Relaxed structures: Zn0.125Cd0.875Te/Hg0.3125Mg0.6875Se0.125Te0.875 on Zn0.25Cd0.75Te(001)

Each layer is strained to the substrate's lattice, and an alloy is one quasirandom cell.

Bulk Hg0.3125Mg0.6875Se0.125Te0.875, strained in its (001) plane (5 Hg, 11 Mg, 2 Se and 14 Te atoms), relaxed in r2SCAN+rVV10:
32
Lattice="9.0764 0 0 0 9.0764 0 0 0 12.8337" pbc="T T T"
Mg 4.543 0.011 0.757
Mg 4.542 4.531 0.753
Mg 9.075 4.535 0.804
Hg 9.056 9.042 0.799
Te 2.288 4.543 2.377
Te 6.792 4.605 2.415
Te 6.75 9.012 2.438
Te 2.307 9.055 2.404
Hg 2.231 2.263 4.03
Hg 6.796 2.261 4.02
Hg 2.303 6.791 4.083
Mg 6.677 6.81 4.151
Te 9.067 2.233 5.718
Te 4.51 2.316 5.686
Se 4.553 6.808 5.653
Te 9.044 6.835 5.675
Mg 0.001 4.551 7.235
Mg 4.511 4.712 7.153
Hg 4.565 9.045 7.229
Mg 0.183 9.049 7.342
Te 6.77 4.54 8.785
Te 2.283 4.554 8.814
Te 6.884 9.047 8.845
Se 2.287 9.06 8.841
Mg 2.28 2.153 10.289
Mg 2.273 6.924 10.313
Mg 6.804 2.271 10.402
Mg 6.784 6.777 10.428
Te 0.031 2.283 11.974
Te 4.512 2.259 11.974
Te 0.022 6.757 11.959
Te 4.498 6.818 11.995

A superlattice of the two layers (20 Cd, 9 Hg, 15 Mg, 3 Se, 45 Te and 4 Zn atoms), relaxed in r2SCAN:
96
Lattice="9.0764 0 0 0 9.0764 0 0 0 38.8847" pbc="T T T"
Cd 4.585 4.634 0.769
Cd 4.582 9 0.772
Zn 9.047 0.021 0.852
Cd 9.049 4.545 0.854
Te 2.193 9.066 2.309
Te 6.893 0.091 2.437
Te 2.302 4.565 2.412
Te 6.79 4.452 2.535
Cd 2.289 2.246 4.008
Zn 6.816 2.246 4.025
Cd 2.254 6.847 4.047
Cd 6.822 6.837 4.054
Te 4.649 2.257 5.588
Te 8.99 2.27 5.572
Te 0.004 6.806 5.722
Te 4.534 6.813 5.701
Cd 4.554 0.031 7.326
Cd 9.063 0.046 7.311
Cd 4.556 4.502 7.332
Cd 9.064 4.491 7.323
Te 2.263 0.01 8.973
Te 6.815 0.002 9
Te 2.259 4.528 9.004
Te 6.822 4.533 9.031
Cd 2.236 2.252 10.671
Cd 6.837 2.25 10.684
Cd 2.233 6.825 10.676
Cd 6.836 6.823 10.685
Te 4.534 2.26 12.292
Te 4.54 6.807 12.321
Te 0.001 2.166 12.396
Te 9.066 6.921 12.423
Cd 9.057 4.531 13.949
Cd 4.553 0.013 13.983
Zn 9.055 0.025 13.973
Cd 4.561 4.516 13.961
Te 2.158 0.009 15.5
Te 6.91 0.099 15.569
Te 2.268 4.528 15.585
Te 6.812 4.431 15.657
Cd 2.236 2.243 17.232
Zn 6.836 2.241 17.164
Cd 2.251 6.833 17.189
Cd 6.816 6.831 17.16
Te 4.661 2.252 18.725
Te 8.946 2.286 18.795
Te 4.543 6.815 18.833
Te 9.061 6.743 18.853
Mg 4.585 0.027 20.384
Mg 4.6 4.502 20.385
Mg 9.013 4.509 20.494
Hg 9.027 9.061 20.463
Te 2.321 0.001 22.006
Te 2.298 4.519 21.961
Te 6.771 4.612 22.124
Te 6.735 9.002 22.125
Hg 2.23 2.269 23.668
Hg 6.784 2.252 23.702
Hg 2.296 6.787 23.662
Mg 6.656 6.816 23.854
Se 4.518 6.799 25.304
Te 9.06 6.835 25.311
Te 0 2.239 25.373
Te 4.492 2.315 25.35
Mg 4.508 4.709 26.806
Mg 0.018 4.56 26.887
Hg 4.557 9.037 26.886
Mg 0.175 9.049 26.984
Te 6.774 4.541 28.42
Te 2.29 4.545 28.464
Te 6.88 9.05 28.499
Se 2.273 9.058 28.489
Mg 2.285 2.143 29.934
Mg 2.284 6.921 29.944
Mg 6.785 2.283 30.054
Mg 6.788 6.769 30.073
Te 0.029 2.289 31.6
Te 4.502 2.272 31.634
Te 0.035 6.742 31.574
Te 4.5 6.803 31.631
Mg 4.55 0 33.217
Hg 9.067 9.034 33.237
Mg 0.02 4.536 33.266
Mg 4.52 4.539 33.265
Te 2.266 4.571 34.899
Te 6.811 4.622 34.858
Te 2.309 9.049 34.863
Te 6.762 8.998 34.875
Hg 6.824 2.27 36.431
Hg 2.227 2.251 36.507
Hg 2.278 6.832 36.622
Mg 6.683 6.808 36.603
Te 4.55 2.279 38.102
Se 4.59 6.812 38.106
Te 9.048 2.18 38.188
Te 8.994 6.924 38.205
